Relaxed surfaces of AlGe7 (P-43m)

Miller indices refer to the conventional cell with roughly a = 5.7 Å. A slab's termination, or an adsorbate's site, needn't be the most stable one. Unless it was free, the lattice is the bulk crystal's, which may come from another functional.

A (110) slab with AlGe5 beyond the crystal's formula (6 Al and 40 Ge atoms), relaxed in r2SCAN:
46
Lattice="8.0659 0 0 0 11.4069 0 0 0 26.0189" pbc="T T F"
Ge 4.033 9.056 7.13
Ge 1.28 9.247 7.224
Ge 6.786 9.247 7.224
Al 4.033 11.06 8.689
Ge 1.936 7.405 8.84
Ge 6.13 7.405 8.84
Ge 0 11.058 8.923
Ge 2.045 1.012 9.211
Ge 6.021 1.012 9.211
Ge 0 5.933 9.162
Al 4.033 6.197 9.268
Ge 4.033 4.265 10.841
Ge 2.028 2.807 10.895
Ge 6.038 2.807 10.895
Ge 0 4.227 10.913
Ge 4.033 10.066 11.018
Ge 2.03 8.537 11.075
Ge 6.036 8.537 11.075
Ge 0 9.929 11.134
Al 0 0.09 13.009
Ge 4.033 0.098 13.009
Ge 2.015 1.48 13.009
Ge 6.051 1.48 13.009
Ge 4.033 5.545 13.009
Al 0 5.665 13.009
Ge 2.061 7.027 13.009
Ge 6.005 7.027 13.009
Ge 2.03 8.537 14.944
Ge 6.036 8.537 14.944
Ge 0 9.929 14.885
Ge 4.033 10.066 15.001
Ge 2.028 2.807 15.124
Ge 6.038 2.807 15.124
Ge 0 4.227 15.105
Ge 4.033 4.265 15.178
Ge 2.045 1.012 16.808
Ge 6.021 1.012 16.808
Al 4.033 6.197 16.75
Ge 0 5.933 16.857
Ge 0 11.058 17.096
Ge 1.936 7.405 17.179
Ge 6.13 7.405 17.179
Al 4.033 11.06 17.33
Ge 1.28 9.247 18.795
Ge 6.786 9.247 18.795
Ge 4.033 9.056 18.889

A (110) slab with Al2Ge2 beyond the crystal's formula (5 Al and 23 Ge atoms), relaxed in r2SCAN:
28
Lattice="5.7035 0 0 0 8.0659 0 0 0 26.0206" pbc="T T F"
Ge 1.173 4.123 6.327
Al 2.539 2.319 7.312
Ge 1.672 8.057 7.314
Ge 2.523 5.808 7.384
Al 0.243 4.03 8.761
Ge 4.36 2.06 8.977
Ge 5.654 8.028 9.029
Ge 4.344 5.925 9.052
Ge 1.512 0.008 11.001
Ge 2.921 2.048 10.992
Ge 1.429 4.024 10.964
Ge 2.885 6.016 11.039
Al 0.054 0.01 13.01
Ge 4.325 2.008 13.01
Ge 0.032 4.016 13.01
Ge 4.354 6.052 13.01
Ge 1.512 0.008 15.019
Ge 2.921 2.048 15.029
Ge 2.885 6.016 14.981
Ge 1.429 4.024 15.056
Ge 4.36 2.06 17.044
Ge 4.344 5.925 16.969
Ge 5.654 8.028 16.991
Al 0.243 4.03 17.26
Ge 2.523 5.808 18.637
Al 2.539 2.319 18.708
Ge 1.672 8.057 18.707
Ge 1.173 4.123 19.694

A (110) slab with Al4 beyond the crystal's formula (7 Al and 21 Ge atoms), relaxed in r2SCAN:
28
Lattice="5.7035 0 0 0 8.0659 0 0 0 26.0206" pbc="T T F"
Ge 1.071 4.033 6.29
Ge 1.833 0 7.253
Al 2.518 2.383 7.324
Al 2.518 5.683 7.324
Al 0.191 4.033 8.679
Ge 0.091 0 8.989
Ge 4.342 2.031 9.002
Ge 4.342 6.034 9.002
Ge 1.417 4.033 10.938
Ge 1.488 0 11.036
Ge 2.897 2.032 10.999
Ge 2.897 6.034 10.999
Al 0.009 0 13.01
Ge 4.311 2.033 13.01
Ge 0.035 4.033 13.01
Ge 4.311 6.033 13.01
Ge 1.488 0 14.985
Ge 2.897 2.032 15.022
Ge 2.897 6.034 15.022
Ge 1.417 4.033 15.082
Ge 0.091 0 17.032
Ge 4.342 2.031 17.019
Ge 4.342 6.034 17.019
Al 0.191 4.033 17.342
Al 2.518 2.383 18.697
Al 2.518 5.683 18.697
Ge 1.833 0 18.768
Ge 1.071 4.033 19.731

A (110) slab with AlGe3 beyond the crystal's formula (4 Al and 24 Ge atoms), relaxed in r2SCAN:
28
Lattice="5.7035 0 0 0 8.0659 0 0 0 26.0189" pbc="T T F"
Ge 4.203 2.086 6.763
Ge 4.203 5.98 6.763
Al 5.364 0 7.374
Ge 5.436 4.033 7.491
Ge 2.979 1.99 8.921
Ge 2.979 6.075 8.921
Ge 1.499 0 9.02
Ge 1.601 4.033 9.052
Ge 0.045 0 11.023
Ge 4.33 2.01 11.017
Al 0.019 4.033 10.975
Ge 4.33 6.056 11.017
Ge 1.484 0 13.041
Ge 2.894 2.016 13.009
Ge 1.484 4.033 12.977
Ge 2.894 6.049 13.009
Al 0.019 0 15.044
Ge 4.33 2.023 15.002
Ge 0.045 4.033 14.996
Ge 4.33 6.043 15.002
Ge 1.601 0 16.967
Ge 1.499 4.033 16.999
Ge 2.979 2.042 17.098
Ge 2.979 6.023 17.098
Ge 5.436 0 18.527
Al 5.364 4.033 18.644
Ge 4.203 1.947 19.256
Ge 4.203 6.119 19.256

A (110) slab (6 Al and 42 Ge atoms), relaxed in r2SCAN:
48
Lattice="8.0659 0 0 0 11.4069 0 0 0 26.0206" pbc="T T F"
Ge 1.969 8.371 6.58
Ge 6.097 8.371 6.58
Ge 4.033 9.501 7.329
Ge 0 9.63 7.398
Al 4.033 0.092 8.723
Ge 1.979 7.21 8.818
Ge 6.087 7.21 8.818
Ge 0 0.049 9.031
Ge 0 5.841 9.153
Ge 2.022 1.319 9.255
Ge 6.044 1.319 9.255
Al 4.033 6.005 9.269
Ge 2.049 8.58 10.939
Ge 6.017 8.58 10.939
Ge 4.033 10.12 10.908
Ge 2.015 2.929 11.036
Ge 6.051 2.929 11.036
Ge 0 4.335 11.045
Ge 4.033 4.314 11.002
Ge 0 9.94 11.048
Al 0 0.021 13.01
Ge 4.033 0.063 13.01
Ge 2.003 1.428 13.01
Ge 6.063 1.428 13.01
Ge 4.033 5.756 13.01
Al 0 5.897 13.01
Ge 2.069 7.227 13.01
Ge 5.997 7.227 13.01
Ge 2.015 2.929 14.985
Ge 6.051 2.929 14.985
Ge 0 4.335 14.976
Ge 4.033 4.314 15.019
Ge 0 9.94 14.973
Ge 2.049 8.58 15.081
Ge 6.017 8.58 15.081
Ge 4.033 10.12 15.113
Ge 2.022 1.319 16.766
Ge 6.044 1.319 16.766
Al 4.033 6.005 16.752
Ge 0 5.841 16.868
Ge 0 0.049 16.99
Ge 1.979 7.21 17.202
Ge 6.087 7.21 17.202
Al 4.033 0.092 17.298
Ge 0 9.63 18.622
Ge 4.033 9.501 18.692
Ge 1.969 8.371 19.44
Ge 6.097 8.371 19.44
